Relaxed point defects in Ga2O3 (C2/m)

Each is one defect in a periodic cell, named by the atoms that it adds and removes. Nearby atoms may have rearranged, and its site needn't be the most stable one. Unless it was free, the lattice is the bulk crystal's, which may come from another functional.

Ni in place of one Ga atom (Ga31NiO48, charge +1), loosely relaxed in HSE06:
80
Lattice="7.5162 1.5195 -5.6376 -6.1277 7.5977 -0.0024 4.7393 7.5977 5.6424" pbc="T T T"
O 3.436 6.091 -5.286
Ga 5.319 3.037 -4.592
Ga 5.315 6.065 -4.605
O 7.237 3.025 -4.265
O 1.115 7.611 -4.268
Ga 8.21 4.556 -3.976
Ga 2.091 6.082 -3.98
Ga 2.107 9.118 -3.939
O 4.986 7.686 -3.496
O 4.965 1.517 -3.428
O 4.965 4.57 -3.438
O 2.567 3.038 -2.197
O 2.568 6.085 -2.208
O 8.66 7.603 -2.216
O 2.56 9.121 -2.179
O 2.55 12.152 -2.206
Ga 5.42 4.562 -1.662
Ga -0.674 6.087 -1.67
Ga 5.432 7.62 -1.671
Ga -0.68 9.104 -1.669
Ga 5.429 10.61 -1.671
O 0.289 4.56 -1.363
O 6.405 6.09 -1.41
O 0.305 7.597 -1.363
O 6.426 9.116 -1.367
O 0.274 10.635 -1.363
O 6.408 12.139 -1.409
Ga 2.19 1.531 -1.061
Ga 2.205 4.567 -1.046
Ga 8.326 6.083 -1.047
Ga 2.212 7.596 -1.031
Ga 8.335 9.113 -1.039
Ga 2.194 10.64 -1.03
O 4.087 4.548 -0.354
O 4.097 7.598 -0.368
O 10.22 9.117 -0.353
O 4.094 10.632 -0.371
O 4.093 13.677 -0.356
O -2.027 6.156 -0.324
O -2.027 9.032 -0.316
O 2.044 3.02 0.364
O 2.019 6.082 0.371
O -4.01 7.594 0.41
O 8.16 7.595 0.363
O 2.017 9.105 0.377
O 8.168 10.641 0.361
O 2.031 12.156 0.356
Ni -2.213 7.59 0.96
Ga -2.205 10.645 1.043
Ga 3.931 12.156 1.044
Ga 3.929 15.195 1.043
Ga 3.924 6.077 1.054
Ga 3.927 9.118 1.05
O -0.305 4.552 1.363
O 5.836 6.072 1.377
O -0.383 7.595 1.365
O 5.84 9.119 1.388
O -0.308 10.638 1.375
O 5.847 12.16 1.373
Ga 0.666 6.076 1.657
Ga 6.823 7.596 1.666
Ga 0.665 9.113 1.658
Ga 6.833 10.637 1.664
Ga 0.7 12.153 1.662
O -2.529 9.018 2.141
O 3.571 4.545 2.21
O 3.588 7.595 2.204
O 3.588 10.638 2.203
O 3.585 13.679 2.212
O 1.148 9.103 3.421
O 1.176 12.15 3.439
O 1.144 15.191 3.454
Ga 4.033 7.594 3.978
Ga 4.044 10.633 3.973
Ga -2.092 12.151 3.982
O 5.03 9.11 4.287
O -1.099 13.675 4.279
Ga 0.81 10.619 4.587
Ga 0.8 13.657 4.576
O 2.706 10.646 5.275

Ni in place of one Ga atom (Ga31NiO48, atomic moments summing to 1 μB), loosely relaxed in HSE06:
80
Lattice="7.5162 1.5195 -5.6376 -6.1277 7.5977 -0.0024 4.7393 7.5977 5.6424" pbc="T T T"
O 3.424 6.061 -5.292
Ga 5.331 3.034 -4.599
Ga 5.306 6.08 -4.587
O 7.254 3.019 -4.265
O 1.128 7.615 -4.27
Ga 8.221 4.554 -3.972
Ga 2.099 6.083 -3.977
Ga 2.14 9.116 -3.946
O 4.98 1.516 -3.443
O 4.973 4.546 -3.438
O 4.935 7.575 -3.437
O 2.548 3.053 -2.217
O 2.54 6.083 -2.199
O 8.654 7.604 -2.215
O 2.557 9.118 -2.173
O 2.549 12.16 -2.199
Ga 5.424 4.563 -1.662
Ga -0.692 6.081 -1.664
Ga 5.413 7.597 -1.677
Ga -0.691 9.124 -1.671
Ga 5.416 10.62 -1.687
O 0.291 4.56 -1.372
O 6.415 6.081 -1.37
O 0.288 7.603 -1.365
O 6.406 9.11 -1.362
O 0.295 10.645 -1.375
O 6.415 12.14 -1.388
Ga 2.23 1.538 -1.062
Ga 2.199 4.565 -1.043
Ga 8.329 6.086 -1.045
Ga 2.197 7.595 -1.027
Ga 8.32 9.113 -1.045
Ga 2.201 10.642 -1.031
O 4.085 4.572 -0.359
O -2.034 6.068 -0.365
O 4.087 7.598 -0.352
O -2.034 9.145 -0.384
O 10.226 9.113 -0.363
O 4.093 10.634 -0.359
O 4.102 13.682 -0.365
O 2.028 3.049 0.354
O 2.007 6.091 0.378
O -4 7.595 0.403
O 8.166 7.598 0.364
O 2.012 9.108 0.382
O 8.167 10.628 0.358
O 2.039 12.159 0.363
Ni -2.221 7.59 0.981
Ga 3.923 9.117 1.05
Ga -2.212 10.627 1.037
Ga 3.934 12.155 1.045
Ga 3.943 15.197 1.039
Ga 3.919 6.081 1.052
O -0.301 4.543 1.371
O 5.837 6.077 1.382
O -0.394 7.594 1.381
O 5.839 9.117 1.386
O -0.303 10.643 1.363
O 5.844 12.164 1.367
Ga 0.646 6.081 1.658
Ga 6.827 7.597 1.664
Ga 0.646 9.106 1.655
Ga 6.827 10.641 1.652
Ga 0.697 12.153 1.656
O 3.583 4.559 2.204
O 3.594 7.599 2.214
O -2.566 9.107 2.178
O 3.596 10.636 2.211
O 3.599 13.681 2.202
O 1.139 9.101 3.418
O 1.168 12.137 3.427
O 1.158 15.19 3.443
Ga 4.055 7.593 3.984
Ga 4.054 10.629 3.985
Ga -2.075 12.151 3.974
O 5.052 9.109 4.285
O -1.078 13.672 4.279
Ga 0.812 10.617 4.589
Ga 0.835 13.652 4.582
O 2.708 10.621 5.276

Ni in place of one Ga atom (Ga31NiO48, charge -1, atomic moments summing to 2 μB), relaxed in HSE06:
80
Lattice="7.5162 1.5195 -5.6376 -6.1277 7.5977 -0.0024 4.7393 7.5977 5.6424" pbc="T T T"
O 3.41 6.052 -5.285
Ga 5.329 3.041 -4.592
Ga 5.314 6.1 -4.586
O 7.238 3.037 -4.254
O 1.109 7.599 -4.261
Ga 8.224 4.559 -3.967
Ga 2.096 6.079 -3.973
Ga 2.125 9.117 -3.985
O 4.983 1.518 -3.439
O 4.974 4.549 -3.435
O 4.898 7.532 -3.411
O 2.531 3.041 -2.213
O 2.528 6.072 -2.196
O 8.692 7.592 -2.19
O 2.539 9.111 -2.198
O 2.542 12.164 -2.191
Ga 5.434 4.564 -1.662
Ga -0.709 6.074 -1.655
Ga 5.418 7.595 -1.688
Ga -0.703 9.127 -1.658
Ga 5.422 10.631 -1.693
O 0.292 4.557 -1.378
O 6.425 6.081 -1.356
O 0.281 7.599 -1.373
O 6.413 9.113 -1.365
O 0.303 10.644 -1.375
O 6.421 12.146 -1.366
Ga 2.215 1.51 -1.039
Ga 2.201 4.551 -1.04
Ga 8.332 6.083 -1.035
Ga 2.194 7.593 -1.037
Ga 8.328 9.118 -1.05
Ga 2.209 10.635 -1.044
O 4.098 4.569 -0.364
O -2.047 6.003 -0.392
O 4.092 7.601 -0.358
O 10.231 9.113 -0.356
O -2.045 9.187 -0.397
O 4.1 10.637 -0.359
O 4.105 13.671 -0.361
O -4.149 7.594 0.294
O 2.017 3.059 0.352
O 2.036 6.076 0.364
O 8.17 7.6 0.366
O 2.04 9.124 0.363
O 8.166 10.625 0.367
O 2.038 12.158 0.368
Ga 3.927 6.077 1.038
Ni -2.218 7.594 1.004
Ga 3.928 9.118 1.041
Ga -2.207 10.609 1.042
Ga 3.932 12.154 1.045
Ga 3.94 15.195 1.047
O -0.284 4.557 1.388
O 5.84 6.077 1.37
O -0.256 7.596 1.41
O 5.838 9.115 1.373
O -0.286 10.631 1.372
O 5.839 12.157 1.374
Ga 0.696 6.086 1.671
Ga 6.829 7.596 1.659
Ga 0.696 9.105 1.669
Ga 6.825 10.636 1.66
Ga 0.695 12.151 1.663
O 3.589 4.562 2.194
O 3.59 7.599 2.204
O -2.617 9.176 2.221
O 3.588 10.638 2.207
O 3.595 13.675 2.202
O 1.173 9.124 3.445
O 1.148 12.147 3.431
O 1.174 15.191 3.419
Ga 4.052 7.592 3.979
Ga 4.04 10.637 3.984
Ga -2.081 12.143 3.964
O -1.095 13.664 4.25
O 5.032 9.118 4.254
Ga 0.814 10.636 4.602
Ga 0.825 13.678 4.604
O 2.71 10.622 5.286

Ni in place of one Ga atom (Ga31NiO48, charge -3, atomic moments summing to 2 μB), loosely relaxed in HSE06:
80
Lattice="7.5162 1.5195 -5.6376 -6.1277 7.5977 -0.0024 4.7393 7.5977 5.6424" pbc="T T T"
O 3.408 6.051 -5.296
Ga 5.327 3.04 -4.589
Ga 5.308 6.099 -4.588
O 1.11 7.605 -4.253
O 7.237 3.037 -4.249
Ga 8.23 4.561 -3.969
Ga 2.102 6.082 -3.974
Ga 2.139 9.12 -3.982
O 4.974 1.522 -3.434
O 4.966 4.553 -3.434
O 4.885 7.539 -3.415
O 2.543 3.039 -2.213
O 2.539 6.072 -2.196
O 8.7 7.595 -2.195
O 2.55 9.116 -2.194
O 2.549 12.166 -2.193
Ga 5.428 4.566 -1.661
Ga -0.709 6.078 -1.654
Ga 5.41 7.6 -1.69
Ga -0.704 9.126 -1.656
Ga 5.412 10.628 -1.694
O 0.294 4.557 -1.381
O 6.424 6.086 -1.367
O 0.289 7.601 -1.37
O 6.417 9.114 -1.37
O 0.303 10.646 -1.377
O 6.423 12.142 -1.379
Ga 2.22 1.508 -1.043
Ga 2.202 4.551 -1.045
Ga 8.335 6.085 -1.039
Ga 2.201 7.596 -1.041
Ga 8.333 9.117 -1.048
Ga 2.211 10.638 -1.043
O 4.096 4.566 -0.357
O -2.04 6.007 -0.384
O 4.093 7.597 -0.351
O -2.04 9.183 -0.389
O 4.099 10.638 -0.351
O 4.107 13.676 -0.351
O 10.236 9.114 -0.347
O 2.016 3.059 0.342
O -4.146 7.595 0.29
O 2.03 6.078 0.358
O 8.168 7.597 0.356
O 2.034 9.121 0.361
O 8.165 10.627 0.357
O 2.034 12.157 0.359
Ga 3.921 6.074 1.045
Ni -2.223 7.594 0.998
Ga 3.925 9.116 1.046
Ga -2.214 10.608 1.045
Ga 3.93 12.158 1.048
Ga 3.94 15.199 1.052
O -0.295 4.555 1.393
O 5.834 6.072 1.375
O -0.268 7.595 1.421
O 5.834 9.114 1.378
O -0.297 10.631 1.379
O 5.839 12.16 1.377
Ga 0.694 6.083 1.668
Ga 6.832 7.593 1.656
Ga 0.694 9.106 1.668
Ga 6.83 10.636 1.657
Ga 0.699 12.148 1.663
O 3.578 4.555 2.198
O 3.581 7.595 2.205
O -2.632 9.167 2.219
O 3.584 10.639 2.205
O 3.59 13.679 2.205
O 1.183 9.119 3.441
O 1.162 12.146 3.432
O 1.184 15.189 3.417
Ga 4.049 7.59 3.98
Ga 4.039 10.633 3.982
Ga -2.085 12.144 3.969
O 5.04 9.116 4.25
O -1.087 13.663 4.246
Ga 0.818 10.632 4.597
Ga 0.831 13.678 4.602
O 2.715 10.624 5.293

Ni in place of one Ga atom (Ga31NiO48, charge -2, atomic moments summing to 1 μB), relaxed in HSE06:
80
Lattice="7.5162 1.5195 -5.6376 -6.1277 7.5977 -0.0024 4.7393 7.5977 5.6424" pbc="T T T"
O 3.399 6.01 -5.3
Ga 5.346 3.026 -4.592
Ga 5.35 6.062 -4.64
O 7.255 3.055 -4.254
O 1.117 7.58 -4.26
Ga 8.268 4.564 -3.96
Ga 2.121 6.068 -3.972
Ga 2.099 9.115 -4
O 5.024 1.507 -3.441
O 4.992 4.511 -3.447
O 4.807 7.285 -3.348
O 2.516 3.048 -2.227
O 2.48 6.075 -2.184
O 8.706 7.592 -2.181
O 2.512 9.113 -2.203
O 2.519 12.177 -2.174
Ga 5.451 4.59 -1.683
Ga 5.42 7.615 -1.683
Ga 5.413 10.608 -1.706
Ga -0.718 6.075 -1.644
Ga -0.705 9.146 -1.647
O 0.294 4.558 -1.385
O 0.313 10.664 -1.373
O 6.425 12.124 -1.362
O 6.436 6.101 -1.33
O 0.258 7.608 -1.339
O 6.448 9.114 -1.285
Ga 2.19 4.547 -1.054
Ga 8.359 9.123 -1.051
Ga 2.258 1.494 -1.002
Ga 8.336 6.09 -1.027
Ga 2.176 7.599 -1.035
Ga 2.205 10.642 -1.044
O -2.051 9.338 -0.452
O 4.101 4.628 -0.388
O -2.054 5.862 -0.442
O 4.085 7.62 -0.353
O 10.254 9.103 -0.364
O 4.093 10.626 -0.355
O 4.119 13.664 -0.371
O 2.01 3.105 0.327
O -4.167 7.593 0.306
O 2.03 6.111 0.373
O 8.201 7.589 0.385
O 2.032 9.127 0.371
O 8.187 10.612 0.372
O 2.056 12.162 0.381
Ga 3.934 6.106 1.034
Ga 3.934 9.122 1.044
Ga -2.179 10.661 0.981
Ga 3.949 12.156 1.046
Ga 3.96 15.183 1.051
O -0.26 4.555 1.399
O 5.857 6.096 1.368
O 5.845 9.108 1.391
O -0.272 10.642 1.363
O 5.849 12.152 1.363
O -0.292 7.6 1.499
Ga 0.689 6.1 1.676
Ni -2.337 7.6 1.711
Ga 6.853 7.602 1.676
Ga 0.681 9.103 1.669
Ga 6.834 10.632 1.65
Ga 0.699 12.162 1.662
O 3.615 4.614 2.18
O 3.602 7.615 2.214
O 3.603 10.638 2.207
O 3.616 13.671 2.2
O -2.731 9.436 2.271
O 1.186 9.13 3.444
O 1.127 12.141 3.423
O 1.21 15.188 3.431
Ga -2.057 12.129 3.947
Ga 4.093 7.585 3.984
Ga 4.067 10.629 3.984
O 5.059 9.115 4.256
O -1.074 13.653 4.253
Ga 0.812 10.639 4.593
Ga 0.864 13.691 4.65
O 2.724 10.584 5.274
